Relaxed surfaces of La2CeYTi2O10 (Pm)

Miller indices refer to the conventional cell with roughly a = 6.2 Å, b = 3.8 Å, c = 10.0 Å, beta = 92.5°. A slab's termination, or an adsorbate's site, needn't be the most stable one. Unless it was free, the lattice is the bulk crystal's, which may come from another functional.

A (001) slab (2 Ce, 4 La, 20 O, 4 Ti and 2 Y atoms, net moment 2 μB), relaxed in r2SCAN with the first 16 atoms held:
32
Lattice="3.8389 0 0 0 6.1749 0 0 0 33.7179" pbc="T T F"
Y 0 1.836 12.011
O 1.919 0.892 12.811
O 0 3.88 12.892
O 0 1.403 14.426
Ti 1.919 0.955 14.683
O 1.919 5.422 15.217
La 0 3.812 15.324
O 1.919 2.439 15.911
O 0 3.757 17.807
O 0 0.783 18.245
Ce 1.919 2.393 18.389
Ti 0 5.326 18.955
O 1.919 4.846 19.205
O 1.919 2.25 20.737
O 0 5.614 20.822
La 1.919 4.429 21.708
O 0 4.07 8.003
O 0 1.18 8.206
Ce 1.919 2.831 8.469
Ti 0 5.727 8.952
O 1.919 5.298 9.237
O 1.919 2.684 10.74
O 0 6.068 10.839
La 1.919 4.891 11.707
Y 0 1.372 22.001
O 1.919 0.429 22.8
O 0 3.438 22.912
O 0 0.954 24.403
Ti 1.919 0.544 24.691
La 0 3.356 25.245
O 1.919 5.025 25.31
O 1.919 2.102 25.774
